Relaxed point defects in Ag2HgSnTeS3 (Cm)

Each is one defect in a periodic cell, named by the atoms that it adds and removes. Nearby atoms may have rearranged, and its site needn't be the most stable one. Unless it was free, the lattice is the bulk crystal's, which may come from another functional.

One interstitial Sn atom (Ag12Hg6S18Sn7Te6, charge +2), loosely relaxed in r2SCAN+rVV10:
49
Lattice="8.3618 -4.066 -6.0557 -8.5178 4.066 -6.0919 8.4398 8.1321 0.0181" pbc="T T T"
S 6.259 6.406 -10.949
S 1.962 2.167 -10.778
Hg 4.995 4.941 -9.513
Hg 1.87 -0.011 -9.319
Sn 1.458 4.044 -9.308
Sn 6.13 8.274 -9.337
S 4.175 0.068 -7.969
S 8.405 4.238 -8.005
S 4.162 8.055 -7.954
Sn 6.478 2.464 -7.93
S -0.393 4.111 -7.801
Te 8.188 -0.053 -7.606
Te 8.209 8.036 -7.554
Te 3.563 3.859 -7.515
Te -0.277 8.087 -7.451
Te 12.416 4.051 -7.44
Te -4.619 4.249 -7.38
Ag 4.332 9.899 -6.298
Ag 12.547 1.542 -6.227
Ag 0.123 2.292 -6.177
Ag 4.367 6.243 -6.242
Ag 4.268 -1.611 -6.138
Ag 8.854 2.686 -6.051
Ag 0.223 10.478 -6.091
Ag 8.468 -2.451 -6.036
Ag 0.082 5.738 -5.92
Ag 8.591 5.716 -5.928
Ag 4.368 1.358 -5.67
Ag -4.054 6.67 -5.677
S -2.061 1.803 -4.86
S 6.344 5.869 -4.759
S 2.236 6.212 -4.751
S 6.33 -1.991 -4.71
S 2.114 1.92 -4.702
S 6.569 2.044 -4.679
S 2.261 10.085 -4.744
S 10.641 6.228 -4.613
S 10.621 1.931 -4.55
S -2.03 5.815 -4.494
Sn -2.289 3.631 -3.355
Hg 2.005 4.128 -3.27
Sn 2.076 8.15 -3.292
Sn 1.883 0.022 -3.162
Sn 6.212 3.977 -3.227
Hg 6.087 7.884 -3.205
Hg 5.894 -0.026 -3.113
Hg 10.357 4.183 -3.065
S 4.22 3.821 -1.867
S 8.316 8.108 -1.815

S in place of one Ag atom (Ag11Hg6S19Sn6Te6, charge +1), loosely relaxed in r2SCAN+rVV10:
48
Lattice="8.3618 -4.066 -6.0557 -8.5178 4.066 -6.0919 8.4398 8.1321 0.0181" pbc="T T T"
S 0.6 1.618 -11.472
S 6.26 6.203 -10.784
S 2.212 2.059 -10.384
Hg 6.092 4.122 -9.261
Sn 6.045 8.11 -9.288
Sn 1.89 4.316 -9.241
Hg 1.75 -0.564 -8.964
S -0.136 4.136 -7.957
S 4.015 8.117 -7.973
S 4.025 0.039 -7.933
S 8.34 4.06 -7.896
Te -4.513 4.007 -7.599
Te 12.468 4.097 -7.554
Te -0.304 8.21 -7.579
Te 7.995 -0.274 -7.506
Te 3.984 4.067 -7.477
Te 8.06 8.215 -7.407
Ag 8.477 2.14 -6.283
Ag -4.25 6.419 -6.199
Ag 4.487 -1.598 -6.11
Ag 12.725 1.702 -6.076
Ag -0.051 5.849 -6.088
Ag 4.219 6.485 -6.062
Ag 4.218 9.746 -6.09
Ag 0.017 10.62 -6.105
Ag 4.31 1.638 -6.041
Ag 0.074 2.534 -6.04
Ag 8.535 5.763 -6.049
S 10.519 2.021 -4.785
S -2.16 2.196 -4.815
S 6.308 5.983 -4.763
S -2.245 6.073 -4.761
S 10.66 6.26 -4.805
S 6.438 -2.165 -4.711
S 2.134 1.966 -4.743
S 6.371 2.153 -4.742
S 2.05 6.112 -4.724
S 2.058 9.952 -4.749
Sn 1.895 0.022 -3.303
Hg 6.112 0.067 -3.26
Sn -2.363 4.113 -3.315
Sn 6.092 4.078 -3.253
Hg 10.264 4.192 -3.314
Hg 6.231 8.174 -3.292
Hg 1.749 4.043 -3.172
Sn 1.949 8.026 -3.232
S -0.044 0.068 -1.914
S 4.085 4.111 -1.878

Te in place of one Ag atom (Ag11Hg6S18Sn6Te7, charge +3), loosely relaxed in r2SCAN+rVV10:
48
Lattice="8.3618 -4.066 -6.0557 -8.5178 4.066 -6.0919 8.4398 8.1321 0.0181" pbc="T T T"
S 6.291 6.174 -10.842
S 2.07 2.18 -10.626
Hg 5.88 4.037 -9.4
Sn 6.149 7.997 -9.261
Sn 1.801 4.209 -9.238
Hg 1.948 -0.166 -9.113
S 8.177 3.907 -7.984
S 4.141 8.177 -7.962
S -0.206 4.027 -7.916
S 4.153 0.045 -7.809
Te -4.615 3.94 -7.513
Te 12.274 4.042 -7.536
Te 3.916 4.16 -7.502
Te -0.232 8.105 -7.506
Te 8.199 8.104 -7.451
Te 8.21 0.095 -7.376
Ag 8.58 5.627 -6.214
Ag 0.047 10.516 -6.191
Ag 4.381 -1.768 -6.08
Ag 12.72 1.699 -6.059
Ag 0.109 2.389 -6.066
Ag 0.067 5.693 -6.064
Ag -4.197 6.352 -6.096
Te 8.497 -2.661 -6.046
Ag 4.297 1.829 -6.05
Ag 8.567 2.57 -5.971
Ag 4.272 6.542 -6.022
Ag 4.303 9.705 -5.974
S 6.4 6.009 -4.787
S 10.598 6.187 -4.794
S 6.446 -2.127 -4.708
S 2.137 1.995 -4.689
S 10.598 2.001 -4.68
S -2.057 2.169 -4.704
S 6.36 2.244 -4.705
S -2.114 5.959 -4.735
S 2.104 6.162 -4.713
S 2.077 10.068 -4.734
Hg 5.774 8.11 -3.47
Sn 1.932 -0.015 -3.354
Sn 1.825 8.113 -3.272
Sn -2.304 4.071 -3.22
Hg 2.001 4.097 -3.152
Hg 10.374 4.146 -3.19
Sn 6.167 4.179 -3.204
Hg 6.052 0.464 -2.957
S 8.227 7.951 -2.103
S 4.211 4.039 -1.797

Te in place of one Ag atom (Ag11Hg6S18Sn6Te7, charge +1), relaxed in r2SCAN+rVV10:
48
Lattice="8.3618 -4.066 -6.0557 -8.5178 4.066 -6.0919 8.4398 8.1321 0.0181" pbc="T T T"
Te 0.248 1.336 -11.666
S 6.193 6.138 -10.807
S 2.215 2.088 -10.264
Hg 6.048 4.03 -9.257
Sn 1.864 4.292 -9.197
Sn 6.062 7.975 -9.24
Hg 1.868 -0.487 -8.854
S 4.006 8.103 -8.024
S 4.159 -0.003 -7.879
S 8.304 4.044 -7.88
S -0.149 4.094 -7.885
Te 8.021 -0.208 -7.682
Te -4.601 3.974 -7.56
Te -0.261 8.235 -7.578
Te 12.441 4.024 -7.527
Te 3.971 4.165 -7.46
Te 8.08 8.168 -7.389
Ag 8.481 2.108 -6.292
Ag 4.636 -1.733 -6.117
Ag 12.633 1.601 -6.064
Ag 4.384 1.744 -6.116
Ag -0.003 5.876 -6.105
Ag -4.449 6.408 -6.131
Ag 4.162 9.666 -6.096
Ag 0.083 2.466 -5.995
Ag 8.621 5.737 -6.043
Ag 4.277 6.579 -5.999
Ag 0.001 10.592 -5.999
S -2.202 2.247 -4.886
S -2.249 6.131 -4.874
S 2.197 1.963 -4.807
S 10.48 1.987 -4.758
S 6.385 6.045 -4.765
S 10.764 6.256 -4.841
S 6.399 2.227 -4.729
S 2.082 6.176 -4.74
S 2.093 9.983 -4.66
S 6.56 -2.153 -4.558
Sn 1.914 0.03 -3.376
Sn -2.366 4.195 -3.418
Hg 10.234 4.207 -3.372
Hg 6.051 8.288 -3.378
Hg 1.848 4.066 -3.257
Sn 6.128 4.174 -3.244
Sn 1.919 8.04 -3.197
Hg 6.1 0.448 -2.988
S 8.341 8.047 -2.067
S 4.117 4.041 -1.907

Te in place of one Ag atom (Ag11Hg6S18Sn6Te7, charge +2, atomic moments summing to 0.7 μB), loosely relaxed in r2SCAN+rVV10:
48
Lattice="8.3618 -4.066 -6.0557 -8.5178 4.066 -6.0919 8.4398 8.1321 0.0181" pbc="T T T"
S 6.227 6.142 -10.817
S 2.127 2.12 -10.52
Hg 5.937 4.002 -9.333
Sn 6.101 7.99 -9.259
Sn 1.816 4.215 -9.24
Hg 1.899 -0.285 -9.016
S 8.228 4.046 -7.964
S 4.08 8.147 -7.983
S -0.189 4.059 -7.918
S 4.159 0.014 -7.845
Te 8.124 0.082 -7.51
Te -4.613 3.935 -7.54
Te 12.34 4.047 -7.523
Te 3.915 4.146 -7.494
Te -0.272 8.156 -7.526
Te 8.132 8.136 -7.425
Ag -4.271 6.365 -6.155
Ag 4.486 -1.729 -6.082
Ag 12.671 1.656 -6.071
Ag 4.346 1.771 -6.085
Ag 0.125 2.426 -6.059
Ag 8.534 2.479 -6.071
Ag 8.6 5.682 -6.1
Ag 0.043 5.765 -6.084
Ag 4.276 6.551 -6.025
Ag 4.293 9.68 -6.02
Ag 0.037 10.537 -6.043
Te 8.602 -2.77 -5.837
S -2.078 2.192 -4.778
S -2.165 6.014 -4.796
S 6.386 6.029 -4.777
S 10.681 6.212 -4.801
S 6.501 -2.156 -4.662
S 2.177 1.98 -4.739
S 10.553 1.997 -4.698
S 6.374 2.243 -4.705
S 2.101 6.169 -4.727
S 2.132 10.031 -4.7
Sn 1.913 0.005 -3.362
Hg 5.892 8.188 -3.412
Sn -2.319 4.105 -3.299
Hg 1.895 4.069 -3.205
Sn 6.143 4.188 -3.215
Hg 10.29 4.177 -3.246
Sn 1.869 8.082 -3.242
Hg 6.067 0.445 -2.989
S 8.281 7.966 -2.086
S 4.156 4.047 -1.857

Te in place of one Hg atom (Ag12Hg5S18Sn6Te7, charge +2), loosely relaxed in r2SCAN+rVV10:
48
Lattice="8.3618 -4.066 -6.0557 -8.5178 4.066 -6.0919 8.4398 8.1321 0.0181" pbc="T T T"
S 1.928 2.443 -10.836
S 6.277 6.175 -10.763
Te 2.258 -0.031 -9.746
Sn 6.127 8.135 -9.351
Hg 5.98 4.038 -9.286
Sn 1.764 4.284 -9.23
S 4.079 0 -7.985
S -0.222 4.044 -7.897
S 8.215 4.055 -7.88
Te 0.169 -0.029 -7.803
S 4.272 8.107 -7.817
Te 8.124 0.045 -7.481
Te 3.887 4.023 -7.519
Te -4.574 4.091 -7.468
Te 12.345 4.12 -7.5
Te -0.234 8.102 -7.521
Ag 8.434 -2.356 -6.054
Ag 0.039 2.303 -6.122
Ag 0.031 5.719 -6.051
Ag 8.532 5.762 -6.077
Ag -4.243 6.523 -6.094
Ag 0.016 10.504 -6.114
Ag 4.207 -1.653 -6.006
Ag 4.194 1.692 -5.997
Ag 12.713 1.753 -6.03
Ag 8.497 2.443 -5.973
Ag 4.261 6.351 -6.008
Ag 4.212 9.849 -6.009
S -2.095 2.069 -4.756
S -2.156 6.005 -4.775
S 2 9.748 -4.752
S 6.309 -2.081 -4.68
S 2.053 1.894 -4.673
S 6.3 2.113 -4.711
S 10.574 2.079 -4.668
S 6.388 6.012 -4.733
S 2.1 6.053 -4.704
S 10.532 6.217 -4.635
Sn -2.171 4.05 -3.349
Sn 1.863 -0.005 -3.169
Hg 6.038 0.049 -3.153
Sn 6.207 4.074 -3.243
Hg 6.072 8.067 -3.205
Hg 1.964 3.975 -3.124
Hg 10.507 4.139 -3.063
Sn 1.844 7.887 -3.143
S 4.238 4.142 -1.845
S 8.311 8.155 -1.8

Te in place of one Hg atom (Ag12Hg5S18Sn6Te7, charge +1, atomic moments summing to 0.6 μB), relaxed in r2SCAN+rVV10:
48
Lattice="8.3618 -4.066 -6.0557 -8.5178 4.066 -6.0919 8.4398 8.1321 0.0181" pbc="T T T"
S 1.959 2.389 -10.826
S 6.224 6.202 -10.759
Te 2.538 -0.017 -9.772
Hg 5.995 4.082 -9.293
Sn 6.081 8.129 -9.269
Sn 1.766 4.236 -9.225
S 4.231 -0.02 -7.947
S 8.219 4.01 -7.873
S -0.213 4.097 -7.878
S 4.129 8.111 -7.857
Te 8.359 8.102 -7.73
Te 8.239 0.02 -7.465
Te 3.901 4.015 -7.515
Te -4.576 4.086 -7.497
Te 12.341 4.119 -7.503
Te -0.277 8.147 -7.508
Ag 0.018 2.254 -6.19
Ag 8.462 5.813 -6.143
Ag -4.197 6.508 -6.094
Ag -0.001 10.545 -6.056
Ag 8.416 -2.385 -6.009
Ag 4.185 -1.668 -5.979
Ag 4.205 1.67 -5.997
Ag 12.685 1.746 -6.04
Ag 8.485 2.411 -5.956
Ag 0.053 5.775 -6.039
Ag 4.265 6.376 -6.043
Ag 4.284 9.837 -6.042
S 2.039 9.798 -4.765
S 6.273 -2.113 -4.668
S 2.034 1.885 -4.72
S -2.073 2.08 -4.74
S 6.297 2.111 -4.693
S -2.133 6.007 -4.74
S 6.357 6.011 -4.726
S 2.116 6.083 -4.689
S 10.469 6.22 -4.679
S 10.563 2.05 -4.646
Sn -2.082 4.046 -3.316
Sn 1.857 -0.006 -3.199
Hg 6.059 0.01 -3.16
Hg 2 3.956 -3.181
Sn 6.181 4.078 -3.241
Sn 1.843 7.948 -3.159
Hg 6.082 8.078 -3.205
Hg 10.408 4.153 -3.105
S 4.217 4.126 -1.843
S 8.323 8.156 -1.801

Ag in place of one S atom (Ag13Hg6S17Sn6Te6, charge +1), loosely relaxed in r2SCAN+rVV10:
48
Lattice="8.3618 -4.066 -6.0557 -8.5178 4.066 -6.0919 8.4398 8.1321 0.0181" pbc="T T T"
S 2.076 2.331 -11.069
S 6.302 6.202 -10.737
Hg 1.57 0.455 -9.582
Hg 6.075 3.95 -9.424
Sn 1.892 4.153 -9.402
Sn 5.649 0.029 -9.274
Sn 6.065 8.099 -9.233
Ag 3.504 -1.366 -8.487
S 8.316 3.979 -7.987
S -0.088 4.125 -8.045
S 4.109 8.047 -7.833
Te 3.976 3.732 -7.636
Te 12.469 4.073 -7.64
Te 7.881 0.031 -7.51
Te -4.514 4.067 -7.52
Te 8.277 8.051 -7.547
Te -0.267 8.152 -7.39
Ag 0.071 2.411 -6.275
Ag 8.434 -2.343 -6.179
Ag 4.317 6.12 -6.224
Ag -3.968 6.555 -6.239
Ag 8.653 2.333 -6.118
Ag 0.131 5.645 -6.062
Ag 8.432 5.602 -6.102
Ag 4.415 9.808 -6.072
Ag 12.816 1.623 -6.031
Ag 0.161 10.56 -5.916
Ag 12.64 6.062 -5.71
Ag 4.232 2.107 -5.326
S -1.973 2.25 -4.785
S -2.064 5.906 -4.794
S 10.666 2.068 -4.688
S 6.34 6.008 -4.728
S 2.195 6.054 -4.734
S 10.425 6.199 -4.667
S 6.393 -2.142 -4.618
S 1.938 1.938 -4.646
S 6.526 2.213 -4.607
S 2.239 10.036 -4.633
Hg 6.248 8.27 -3.424
Sn 1.917 7.995 -3.308
Sn 1.875 -0.013 -3.172
Hg 6.101 0.046 -3.197
Hg 1.642 4.08 -3.127
Hg 10.336 4.097 -3.076
Sn 6.197 4.161 -3.141
S 4.11 4.179 -1.922
S 8.337 8.038 -1.791

Ag in place of one S atom (Ag13Hg6S17Sn6Te6, charge -1), relaxed in r2SCAN+rVV10:
48
Lattice="8.3618 -4.066 -6.0557 -8.5178 4.066 -6.0919 8.4398 8.1321 0.0181" pbc="T T T"
S 1.913 2.225 -11.115
S 6.111 6.251 -10.763
Hg 1.728 -0.047 -9.956
Hg 6.055 4.01 -9.591
Sn 1.777 3.982 -9.411
Sn 6.448 8.247 -9.197
Hg 2.066 7.939 -8.934
S -0.153 3.882 -7.968
S 8.275 4.221 -8.044
Ag 3.711 0.893 -7.925
S 4.327 7.889 -7.855
Te 3.968 3.708 -7.681
Te 7.893 0.123 -7.567
Te 12.357 4.316 -7.554
Te -4.46 4.098 -7.44
Te -0.253 8.038 -7.432
Te 1.332 -0.243 -7.245
Ag 0.099 2.035 -6.276
Ag 8.532 2.523 -6.216
Ag 4.484 9.744 -6.23
Ag 8.111 -2.219 -6.066
Ag 3.802 -1.283 -6.114
Ag 12.593 1.944 -6.089
Ag 0.235 5.553 -6.135
Ag 4.318 6.117 -6.128
Ag -4.06 6.559 -6.115
Ag -0.117 10.454 -5.979
Ag 8.529 5.557 -5.91
Ag 4.161 1.833 -5.269
S 2.164 9.883 -5.023
S -1.981 5.924 -4.887
S 5.909 -2.064 -4.844
S -1.97 2.106 -4.815
S 10.464 1.937 -4.659
S 6.36 6.014 -4.678
S 2.185 6.11 -4.677
S 6.469 2.172 -4.63
S 1.914 1.949 -4.377
S 10.473 6.043 -4.317
Sn -2.62 4.049 -3.367
Hg 6.064 -0.102 -3.265
Sn 1.928 8.139 -3.326
Hg 6.114 8.224 -3.27
Sn 6.225 4.109 -3.159
Sn 1.853 -0.076 -2.992
Hg 1.818 4.162 -2.955
S 4.202 4.205 -1.836
S 8.266 8.12 -1.687

Ag in place of one S atom (Ag13Hg6S17Sn6Te6, charge -3), loosely relaxed in r2SCAN+rVV10:
48
Lattice="8.3618 -4.066 -6.0557 -8.5178 4.066 -6.0919 8.4398 8.1321 0.0181" pbc="T T T"
Ag 2.361 2.249 -11.835
S 6.08 6.214 -10.611
Hg 1.622 0.329 -10.012
Sn 1.924 3.826 -9.517
Hg 5.949 4.028 -9.084
Sn 6.07 8.164 -9.134
Hg 1.978 8.069 -9.031
Sn 6.075 0.065 -8.813
S 3.689 -0.04 -8.082
S -0.054 4.159 -7.944
S 8.302 3.924 -7.801
S 4.156 8.368 -7.673
Te 8.307 8.081 -7.597
Te 12.42 4.077 -7.514
Te -0.346 8.083 -7.533
Te 3.805 4.165 -7.402
Te -4.618 4.301 -7.417
Te 8.933 -0.298 -6.957
Ag -3.334 7.01 -6.404
Ag 4.236 1.606 -6.271
Ag -0.168 2.367 -6.179
Ag 4.291 -1.491 -6.142
Ag 12.588 1.646 -6.07
Ag 8.793 5.722 -6.107
Ag 4.318 6.516 -5.993
Ag -0.19 10.474 -5.994
Ag 8.269 -2.867 -5.922
Ag 8.557 2.287 -5.937
Ag -0.045 5.663 -5.923
Ag 4.12 10.139 -5.778
S 6.503 6.035 -4.86
S 2.018 1.801 -4.835
S 6.275 2.053 -4.784
S 2.115 6.013 -4.685
S 1.899 9.77 -4.7
S 6.227 -2.103 -4.587
S -2.161 2.293 -4.629
S -2.189 6.063 -4.572
S 10.69 6.148 -4.551
S 10.619 2.066 -4.51
Sn 6.252 4.088 -3.439
Hg 5.991 8.213 -3.447
Hg 1.727 3.854 -3.338
Sn 1.862 -0.013 -3.228
Sn 1.89 7.938 -3.177
Hg 6.166 0.054 -2.977
S 4.246 4.22 -2.119
S 8.254 7.942 -1.977

Ag in place of one S atom (Ag13Hg6S17Sn6Te6, charge -2, atomic moments summing to 0.7 μB), relaxed in r2SCAN+rVV10:
48
Lattice="8.3618 -4.066 -6.0557 -8.5178 4.066 -6.0919 8.4398 8.1321 0.0181" pbc="T T T"
Ag 2.182 2.262 -11.886
S 6.152 6.215 -10.591
Hg 1.465 0.308 -10.073
Sn 1.935 3.914 -9.671
Hg 6.01 4.049 -9.058
Sn 6.067 8.168 -9.109
Sn 6.097 -0.027 -9.01
S 3.817 0.016 -8.128
S -0.018 4.118 -8.057
S 8.325 3.944 -7.778
S 4.124 8.326 -7.687
Te 8.316 8.064 -7.565
Te 3.778 4.113 -7.499
Te 12.44 4.116 -7.509
Te -0.327 8.076 -7.486
Te -4.658 4.292 -7.362
Te 8.531 -0.269 -7.104
Ag 4.264 -1.455 -6.159
Ag 4.242 1.612 -6.24
Ag 0.006 2.377 -6.24
Ag -3.403 6.83 -6.202
Ag 0.153 5.612 -6.06
Ag 4.286 6.444 -6.057
Ag 8.108 -2.841 -5.971
Ag 12.684 1.722 -6.027
Ag 8.694 5.721 -6.033
Ag -0.133 10.486 -6.002
Ag 8.506 2.273 -5.91
Ag 4.198 10.065 -5.809
S 2.079 1.884 -4.753
S 6.416 5.974 -4.807
S 6.237 2.082 -4.717
S -2.052 2.234 -4.712
S 1.967 9.784 -4.71
S 10.622 2.15 -4.585
S 2.174 6.013 -4.623
S 10.67 6.207 -4.581
S 6.157 -2.087 -4.541
S -1.921 6.025 -4.517
Hg 5.981 8.172 -3.449
Sn 6.2 4.073 -3.314
Sn 1.855 0.017 -3.216
Hg 1.821 3.918 -3.209
Sn 1.908 7.974 -3.163
Hg 10.441 4.092 -2.988
Hg 6.129 0.083 -2.936
S 8.237 7.928 -1.995
S 4.231 4.152 -1.901

Ag in place of one Te atom (Ag13Hg6S18Sn6Te5, charge +1), loosely relaxed in r2SCAN+rVV10:
48
Lattice="8.3618 -4.066 -6.0557 -8.5178 4.066 -6.0919 8.4398 8.1321 0.0181" pbc="T T T"
S 2.014 2.159 -10.798
S 6.201 6.283 -10.761
Hg 2.537 0 -9.699
Hg 5.94 4.148 -9.405
Sn 1.802 4.05 -9.226
Sn 6.304 8.114 -9.059
S 4.028 8.159 -8.069
S 8.233 4.318 -7.96
S 4.234 -0.124 -7.86
S -0.2 3.815 -7.89
Te -0.281 8.135 -7.562
Te 8.302 0.036 -7.526
Te -4.498 4.105 -7.525
Te 3.937 4.075 -7.501
Te 12.235 4.015 -7.412
Ag 6.926 8.135 -6.426
Ag 8.405 2.523 -6.219
Ag -0.002 5.683 -6.228
Ag 4.322 9.745 -6.169
Ag 4.309 1.668 -6.093
Ag -4.143 6.536 -6.09
Ag 4.235 6.591 -6.147
Ag 8.432 -2.353 -6.019
Ag -0.035 10.508 -6.021
Ag 4.276 -1.794 -5.908
Ag 12.632 1.625 -5.913
Ag 0.017 2.404 -5.897
Ag 8.39 5.7 -5.937
S 2.03 6.256 -4.778
S 2.101 10.051 -4.789
S 2.128 1.895 -4.746
S 10.391 1.856 -4.699
S 6.35 2.123 -4.715
S -2.099 5.994 -4.727
S 6.238 6.098 -4.659
S 10.462 6.261 -4.735
S 6.351 -2.197 -4.638
S -2.153 2.005 -4.636
Hg 6.059 -0.06 -3.292
Hg 10.34 4.047 -3.265
Hg 1.993 4.096 -3.334
Sn 1.916 0.006 -3.205
Sn 6.159 4.049 -3.234
Sn -2.153 4.071 -3.234
Sn 1.882 8.153 -3.243
Hg 6.104 8.082 -2.885
S 4.175 4.135 -1.877
S -0.041 0.013 -1.784

Ag in place of one Te atom (Ag13Hg6S18Sn6Te5, charge -1), relaxed in r2SCAN+rVV10:
48
Lattice="8.3618 -4.066 -6.0557 -8.5178 4.066 -6.0919 8.4398 8.1321 0.0181" pbc="T T T"
S 6.147 6.247 -10.78
S 2.099 1.999 -10.651
Sn 1.83 4 -9.38
Hg 5.965 4.071 -9.428
Sn 6.145 8.08 -9.038
S 4.238 -0.12 -8.166
Hg 1.45 0.212 -8.026
S -0.168 3.951 -8
S 8.267 4.222 -7.986
S 3.922 8.214 -7.943
Te 8.324 -0.174 -7.603
Te 3.922 4.016 -7.562
Te 12.335 4.017 -7.553
Te -0.3 8.325 -7.615
Te -4.455 4.136 -7.548
Ag 7.495 8.102 -6.69
Ag 8.379 2.316 -6.368
Ag 0.049 5.847 -6.39
Ag 4.401 1.49 -6.273
Ag 4.323 -1.645 -6.189
Ag 4.201 6.46 -6.178
Ag 0.361 2.418 -6.134
Ag 12.613 1.631 -6.029
Ag 8.638 5.603 -5.986
Ag -4.204 6.546 -6.023
Ag 4.141 9.856 -6.018
Ag 0.051 10.62 -5.867
Ag 8.546 -2.509 -5.845
S -1.98 2.011 -4.906
S 10.406 1.88 -4.783
S 6.372 2.11 -4.782
S -2.006 5.981 -4.817
S 6.336 6.1 -4.843
S 2.029 6.273 -4.812
S 6.286 -2.273 -4.716
S 2.315 1.926 -4.701
S 10.63 6.234 -4.698
S 2.114 10.268 -4.547
Hg 6.034 -0.136 -3.371
Sn -2.101 4.01 -3.374
Sn 6.202 4.088 -3.367
Hg 10.342 3.954 -3.262
Hg 2.064 4.182 -3.315
Sn 1.905 8.236 -3.331
Sn 1.952 0.013 -3.213
Hg 6.147 8.193 -3.157
S 4.257 4.082 -1.932
S -0.03 0.004 -1.83

Ag in place of one Te atom (Ag13Hg6S18Sn6Te5, charge -3), loosely relaxed in r2SCAN+rVV10:
48
Lattice="8.3618 -4.066 -6.0557 -8.5178 4.066 -6.0919 8.4398 8.1321 0.0181" pbc="T T T"
S 6.191 6.235 -10.828
S 1.927 1.949 -10.506
Sn 1.832 4.033 -9.329
Hg 6.016 4.256 -9.267
Sn 6.088 8.152 -9.185
S 4.065 -0.038 -8.223
S 3.839 8.071 -8.106
Hg 1.316 0.289 -7.998
S -0.127 3.973 -7.888
S 8.363 4.198 -7.874
Te -0.641 8.215 -7.727
Te 8.153 -0.102 -7.517
Te -4.434 3.935 -7.477
Te 3.925 4.011 -7.471
Te 12.433 4.039 -7.538
Ag 7.268 8.348 -6.812
Ag 4.334 -1.531 -6.264
Ag 0.049 5.907 -6.271
Ag 8.878 6 -6.253
Ag 4.448 1.447 -6.246
Ag 12.677 1.612 -6.146
Ag 8.359 2.37 -6.126
Ag 4.198 6.509 -6.117
Ag 4.204 9.576 -6.086
Ag 0.118 10.385 -6.02
Ag 8.53 -2.478 -5.936
Ag 0.301 2.479 -5.95
Ag -4.265 6.147 -5.695
S 6.573 6.602 -5.228
S 6.239 -2.218 -4.806
S -2.037 2.166 -4.839
S 10.477 1.881 -4.734
S 6.307 1.978 -4.667
S -1.987 6.119 -4.666
S 2.065 6.155 -4.703
S 2.314 1.956 -4.641
S 10.716 6.226 -4.645
S 2.148 10.135 -4.607
Sn 5.655 4.204 -3.525
Hg 6.096 -0.129 -3.29
Sn -2.209 4.098 -3.338
Sn 1.951 8.168 -3.295
Sn 2.003 0.014 -3.203
Hg 10.084 3.997 -3.164
Hg 6.192 8.032 -3.227
Hg 2.06 4.157 -2.992
S 8.457 8.099 -1.807
S 4.076 3.698 -1.55

Ag in place of one Hg atom (Ag13Hg5S18Sn6Te6, charge -1), relaxed in r2SCAN+rVV10:
48
Lattice="8.3618 -4.066 -6.0557 -8.5178 4.066 -6.0919 8.4398 8.1321 0.0181" pbc="T T T"
S 2.055 2.147 -10.783
S 6.246 6.204 -10.766
Ag 1.833 -0.006 -9.422
Sn 1.84 4.05 -9.327
Hg 6.042 4.074 -9.275
Sn 6.112 8.126 -9.245
S 4.007 -0.004 -7.971
S -0.132 4.084 -7.93
S 8.311 4.055 -7.91
S 4.092 8.137 -7.922
Te 8.229 8.137 -7.56
Te 8.136 -0.034 -7.488
Te -4.515 4.069 -7.529
Te 3.921 4.056 -7.516
Te 12.361 4.074 -7.497
Te -0.308 8.155 -7.518
Ag 4.286 -1.626 -6.081
Ag 4.285 1.625 -6.089
Ag 12.713 1.681 -6.052
Ag 0.054 2.355 -6.1
Ag 8.504 2.372 -6.059
Ag 0.073 5.758 -6.071
Ag 8.505 5.789 -6.087
Ag -4.154 6.472 -6.052
Ag 4.286 6.454 -6.07
Ag 8.515 -2.423 -6.003
Ag 4.299 9.798 -6.049
Ag 0.079 10.543 -6.02
S 6.32 -2.15 -4.693
S 2.123 1.932 -4.708
S 10.559 1.95 -4.679
S -2.087 2.149 -4.708
S 6.33 2.129 -4.701
S -2.089 5.994 -4.702
S 6.347 5.999 -4.703
S 2.129 6.181 -4.698
S 10.56 6.195 -4.683
S 2.14 10.045 -4.715
Sn 1.92 8.148 -3.253
Sn 1.915 0 -3.233
Hg 6.118 -0.02 -3.203
Sn -2.343 4.069 -3.21
Hg 1.875 4.064 -3.205
Sn 6.132 4.067 -3.23
Hg 10.34 4.064 -3.172
Hg 6.108 8.144 -3.214
S 4.157 4.06 -1.85
S 8.379 8.125 -1.831

Ag in place of one Sn atom (Ag13Hg6S18Sn5Te6, charge -3), loosely relaxed in r2SCAN+rVV10:
48
Lattice="8.3618 -4.066 -6.0557 -8.5178 4.066 -6.0919 8.4398 8.1321 0.0181" pbc="T T T"
S 6.237 6.195 -10.755
S 2.072 2.078 -10.728
Hg 6.046 3.841 -9.405
Sn 1.886 4.038 -9.312
Sn 6.056 8.128 -9.308
Hg 2.106 -0.033 -9.041
S 4.049 8.114 -7.966
S -0.084 4.068 -7.915
S 8.309 4.066 -7.909
S 4.168 0.015 -7.749
Te 8.162 8.131 -7.566
Te 7.946 -0.013 -7.475
Te 12.41 4.032 -7.523
Te -4.53 4.07 -7.539
Te 3.993 4.116 -7.546
Te -0.284 8.133 -7.521
Ag 8.558 -2.295 -6.079
Ag 12.728 1.636 -6.066
Ag 0.083 2.347 -6.054
Ag 8.531 2.294 -6.119
Ag 8.462 5.775 -6.068
Ag -4.178 6.526 -6.102
Ag 4.238 9.772 -6.085
Ag 4.28 -1.722 -6.036
Ag 4.264 1.742 -6.016
Ag 0.114 5.744 -6.042
Ag 4.287 6.488 -6.046
Ag 0.041 10.534 -6.034
S -2.117 2.087 -4.893
S -2.096 6.035 -4.895
S 6.355 -2.126 -4.686
S 10.578 1.924 -4.683
S 6.369 2.138 -4.68
S 6.339 6.002 -4.668
S 2.153 6.197 -4.668
S 10.526 6.215 -4.69
S 2.107 10.08 -4.679
S 2.119 1.988 -4.648
Ag -2.403 4.065 -3.411
Hg 6.107 8.352 -3.325
Sn 1.891 0.028 -3.231
Hg 6.137 0.005 -3.18
Sn 6.142 4.074 -3.22
Hg 10.301 4.074 -3.228
Sn 1.929 8.14 -3.22
Hg 1.706 4.1 -3.045
S 4.131 4.081 -1.916
S 8.365 8.134 -1.82
